Relaxed crystal structures

BaSrHf2O6 (I-42m), relaxed in HSE06:
{"group": "I-42m", "cell": {"a": 5.822, "c": 8.335}, "sites": [["Ba", "2a", 0, 0, 0], ["Sr", "2b", 0, 0, 0.5], ["Hf", "4d", 0, 0.5, 0.25], ["O", "4c", 0, 0.5, 0], ["O", "8i", 0.211, 0.211, 0.2591]]}

BaSrZr2O6 (I-42m), relaxed in HSE06:
{"group": "I-42m", "cell": {"a": 5.836, "c": 8.379}, "sites": [["Ba", "2a", 0, 0, 0], ["Sr", "2b", 0, 0, 0.5], ["Zr", "4d", 0, 0.5, 0.25], ["O", "4c", 0, 0.5, 0], ["O", "8i", 0.2071, 0.2071, 0.26]]}

RaBaTh2O6 (Pmn21), relaxed in HSE06:
{"group": "Pmn2_1", "cell": {"a": 9.025, "b": 6.412, "c": 6.38}, "sites": [["Ra", "2a", 0, 0.7694, 0.995], ["Ba", "2a", 0, 0.2814, 0.5124], ["Th", "4b", 0.2504, 0.7517, 0.5015], ["O", "2a", 0, 0.2314, 0.0929], ["O", "2a", 0, 0.7221, 0.4228], ["O", "4b", 0.2026, 0.0379, 0.7134], ["O", "4b", 0.2051, 0.5285, 0.7794]]}

BaLu2ThO6 (Pmn21), relaxed in HSE06:
{"group": "Pmn2_1", "cell": {"a": 8.402, "b": 6.103, "c": 5.899}, "sites": [["Ba", "2a", 0, 0.7733, 0.995], ["Th", "2a", 0, 0.3166, 0.5297], ["Lu", "4b", 0.2506, 0.7603, 0.5016], ["O", "2a", 0, 0.2257, 0.1488], ["O", "2a", 0, 0.6859, 0.4184], ["O", "4b", 0.1825, 0.0648, 0.6809], ["O", "4b", 0.1895, 0.5128, 0.7624]]}

BaLu2ThO6 (Pmc21), relaxed in HSE06:
{"group": "Pmc2_1", "cell": {"a": 8.596, "b": 5.826, "c": 5.985}, "sites": [["Th", "2a", 0, 0.7393, 0.06], ["Ba", "2b", 0.5, 0.7499, 0.9806], ["Lu", "4c", 0.2461, 0.2402, 0.0014], ["O", "2a", 0, 0.8784, 0.4426], ["O", "2b", 0.5, 0.703, 0.5193], ["O", "4c", 0.1659, 0.4532, 0.2927], ["O", "4c", 0.256, 0.09, 0.6633]]}

BaSrTi2O6 (Fm-3m), relaxed in HSE06:
{"group": "Fm-3m", "cell": {"a": 7.874}, "sites": [["Ba", "4a", 0, 0, 0], ["Sr", "4b", 0.5, 0.5, 0.5], ["Ti", "8c", 0.25, 0.25, 0.25], ["O", "24d", 0, 0.25, 0.25]]}

RaBaHf2O6 (P4/mmm), relaxed in HSE06:
{"group": "P4/mmm", "cell": {"a": 4.194, "c": 8.388}, "sites": [["Ba", "1a", 0, 0, 0], ["Ra", "1b", 0, 0, 0.5], ["Hf", "2h", 0.5, 0.5, 0.2478], ["O", "1c", 0.5, 0.5, 0], ["O", "1d", 0.5, 0.5, 0.5], ["O", "4i", 0, 0.5, 0.2462]]}

RaBaHf2O6 (P63/mmc), relaxed in HSE06:
{"group": "P6_3/mmc", "cell": {"a": 6.025, "c": 10.113}, "sites": [["Ba", "2a", 0, 0, 0], ["Ra", "2c", "1/3", "2/3", 0.25], ["Hf", "4f", "1/3", "2/3", 0.6098], ["O", "6g", 0.5, 0, 0], ["O", "6h", 0.8158, 0.6316, 0.25]]}
